Relaxed surfaces of Hf3TiO8 (I-42m)

Miller indices refer to the conventional cell with roughly a = 5.0 Å, c = 10.5 Å. A slab's termination, or an adsorbate's site, needn't be the most stable one. Unless it was free, the lattice is the bulk crystal's, which may come from another functional.

A (001) slab (6 Hf, 16 O and 2 Ti atoms), relaxed in r2SCAN+rVV10 with the first 8 atoms held:
24
Lattice="5.0013 0 0 0 5.0013 0 0 0 24.7012" pbc="T T F"
Hf 2.501 0 11.049
Hf 0 2.501 11.049
O 3.957 1.044 12.019
O 1.044 3.957 12.019
O 1.381 1.381 12.682
O 3.62 3.62 12.682
Hf 0 0 13.64
Ti 2.501 2.501 13.64
O 1.194 1.194 7.537
O 3.807 3.807 7.537
Ti 0 0 8.288
Hf 2.501 2.501 8.508
O 3.874 1.127 9.264
O 1.127 3.874 9.264
O 1.482 1.482 10.141
O 3.52 3.52 10.141
O 3.636 1.365 14.551
O 1.365 3.636 14.551
O 1.073 1.073 15.336
O 3.929 3.929 15.336
Hf 2.501 0 16.242
Hf 0 2.501 16.242
O 3.679 1.322 17.183
O 1.322 3.679 17.183

A (112) slab (12 Hf, 32 O and 4 Ti atoms), relaxed in r2SCAN+rVV10 with the first 21 atoms held:
48
Lattice="6.2736 0 0 0 7.0728 0 0 0 25.7503" pbc="T T F"
O 4.787 3.536 10.546
O 4.457 0 11.029
Hf 2.287 0 11.335
Hf 5.423 1.768 11.335
Ti 2.287 3.536 11.335
Hf 5.423 5.305 11.335
O 3.078 1.954 11.875
O 3.078 5.119 11.875
O 0.603 3.536 12.102
O 0.394 0 12.408
O 5.228 2.06 13.342
O 5.228 5.013 13.342
O 2.793 0 13.467
O 2.464 3.536 13.95
Ti 0.293 0 14.256
Hf 3.43 1.768 14.256
Hf 0.293 3.536 14.256
Hf 3.43 5.305 14.256
O 1.084 1.583 14.796
O 1.084 5.49 14.796
O 4.883 0 15.023
O 3.045 2.024 7.549
O 3.045 5.048 7.549
O 0.52 0 7.638
O 0.152 3.536 7.896
Hf 1.219 1.756 8.386
Hf 4.198 3.536 8.438
Hf 1.219 5.317 8.386
Ti 4.284 0 8.544
O 5.083 1.552 9.032
O 5.083 5.521 9.032
O 2.615 0 9.231
O 2.345 3.536 9.496
O 0.965 1.484 10.411
O 0.965 5.589 10.411
O 4.677 3.536 15.361
O 3.233 1.496 16.226
O 3.233 5.577 16.226
O 0.839 3.536 16.354
O 0.441 0 16.854
Hf 1.464 1.736 17.122
Hf 1.464 5.337 17.122
Hf 4.483 0 17.16
Ti 4.503 3.536 17.255
O 5.375 1.952 17.76
O 5.375 5.121 17.76
O 2.761 3.536 17.947
O 2.665 0 18.159

A (105) slab (18 Hf, 48 O and 6 Ti atoms), relaxed in r2SCAN+rVV10 with the first 29 atoms held:
72
Lattice="5.0013 0 0 -2.5006 13.5344 0 0 0 26.8053" pbc="T T F"
Ti 0 1.984 11.19
O 1.457 5.879 11.33
O 1.119 3.385 11.646
Hf 2.501 7.596 11.668
O 1.381 11.565 11.791
O 3.544 3.95 12.129
Hf 0 13.208 12.147
O 1.044 8.932 12.165
O 3.882 1.317 12.503
Hf 0 5.286 12.626
O -1.381 9.498 12.648
O -1.044 7.003 12.964
Ti 2.501 10.898 13.104
O 1.457 1.259 13.244
Hf 2.501 2.976 13.583
O -1.381 12.299 13.561
O 1.381 6.945 13.706
O 1.044 12.864 14.044
O 1.044 4.312 14.08
Hf 0 8.588 14.062
O 1.381 10.231 14.418
Hf 0 0.666 14.54
O 3.62 4.877 14.563
O 3.957 2.383 14.879
Ti 2.501 6.278 15.019
O -1.044 10.173 15.159
O -1.381 7.679 15.476
Hf 0 11.89 15.498
O 1.381 2.325 15.621
O 3.684 1.835 7.412
O -0.986 7.54 7.903
Hf -0.346 3.377 8.167
O -1.312 13.28 8.189
O 3.292 4.698 8.349
Hf 2.873 9.005 8.666
Hf 2.498 1.062 8.81
O 0.819 5.176 8.83
O -0.955 10.55 8.822
O 1.336 2.692 9.095
Ti -0.088 6.695 9.248
O 1.6 10.61 9.289
O 1.334 7.971 9.634
Hf -2.199 12.26 9.611
O 3.803 2.701 9.909
O 1.166 13.494 10.047
Hf 2.387 4.422 10.146
O -1.201 8.521 10.336
O 3.815 5.989 10.581
Hf 0.187 10.093 10.642
O 1.194 0.613 10.736
O -1.001 11.67 11.105
O 1.185 8.085 15.963
O -1.56 13.158 15.955
Hf -0.06 3.837 16.071
O 1.466 5.476 16.383
Hf 2.731 9.354 16.601
O 3.456 0.195 16.728
O 1.384 11.05 16.793
Ti 2.171 1.694 17.173
O -0.936 5.581 17.268
O 3.481 3.013 17.432
Hf 0.327 7.233 17.575
O -1.132 11.264 17.603
O 1.023 3.37 17.834
Hf 2.467 12.796 17.82
O -0.925 8.724 17.969
Hf 2.373 4.783 18.063
O 1.519 9.02 18.344
O 1.157 0.735 18.38
Ti 0.444 10.48 18.38
O 1.43 6.257 18.925
O 1.301 11.819 19.211
